Relaxed surfaces of Hf (Im-3m)

Miller indices refer to the conventional cell with roughly a = 3.5 Å. A slab's termination, or an adsorbate's site, needn't be the most stable one. Unless it was free, the lattice is the bulk crystal's, which may come from another functional.

A (100) slab (Hf5), relaxed in r2SCAN:
5
Lattice="3.5387 0 0 0 3.5387 0 0 0 22.0775" pbc="T T F"
Hf 0 0 7.695
Hf 1.769 1.769 9.359
Hf 0 0 11.039
Hf 1.769 1.769 12.719
Hf 0 0 14.383

A (100) slab with H added as an adsorbate (HHf10), relaxed in r2SCAN with the first 6 atoms held:
11
Lattice="3.5387 3.5387 0 -3.5387 3.5387 0 0 0 22.0775" pbc="T T F"
Hf 0 0 6.445
Hf 0 3.539 6.445
Hf -1.769 1.769 8.109
Hf 1.769 1.769 8.109
Hf 0 0 9.789
Hf 0 3.539 9.789
Hf 1.769 1.92 11.611
Hf 1.769 5.158 11.59
Hf -3.41 3.561 13.253
Hf -0.129 3.561 13.253
H -1.769 4.824 13.542

A (100) slab with H added as an adsorbate (HHf10), relaxed in r2SCAN with the first 6 atoms held:
11
Lattice="3.5387 3.5387 0 -3.5387 3.5387 0 0 0 22.0775" pbc="T T F"
Hf 0 0 6.445
Hf 0 3.539 6.445
Hf -1.769 1.769 8.109
Hf 1.769 1.769 8.109
Hf 0 0 9.789
Hf 0 3.539 9.789
Hf 1.871 1.871 11.623
Hf 1.664 5.203 11.597
Hf 0.089 0.089 13.26
Hf -0.071 3.468 13.281
H 1.571 1.571 13.622

A (100) slab with H added as an adsorbate (HHf10), relaxed in r2SCAN with the first 6 atoms held:
11
Lattice="3.5387 3.5387 0 -3.5387 3.5387 0 0 0 22.0775" pbc="T T F"
Hf 0 0 6.445
Hf 0 3.539 6.445
Hf -1.769 1.769 8.109
Hf 1.769 1.769 8.109
Hf 0 0 9.789
Hf 0 3.539 9.789
Hf -1.769 1.769 11.536
Hf 1.769 1.769 11.573
Hf 0 0 13.221
Hf 0 3.539 13.221
H 1.769 1.769 13.63

A (100) slab with N added as an adsorbate (Hf10N), relaxed in r2SCAN with the first 6 atoms held:
11
Lattice="3.5387 3.5387 0 -3.5387 3.5387 0 0 0 22.0775" pbc="T T F"
Hf 0 0 6.445
Hf 0 3.539 6.445
Hf -1.769 1.769 8.109
Hf 1.769 1.769 8.109
Hf 0 0 9.789
Hf 0 3.539 9.789
Hf -1.553 5.308 11.532
Hf 1.627 5.308 11.517
Hf 0.008 0.12 13.281
Hf 0.008 3.419 13.281
N -1.189 1.769 13.568

A (100) slab with N added as an adsorbate (Hf10N), relaxed in r2SCAN with the first 6 atoms held:
11
Lattice="3.5387 3.5387 0 -3.5387 3.5387 0 0 0 22.0775" pbc="T T F"
Hf 0 0 6.445
Hf 0 3.539 6.445
Hf -1.769 1.769 8.109
Hf 1.769 1.769 8.109
Hf 0 0 9.789
Hf 0 3.539 9.789
Hf -1.613 1.613 11.559
Hf 1.643 1.896 11.557
Hf -3.414 3.414 13.292
Hf -0.06 3.599 13.318
N -1.48 5.019 13.595
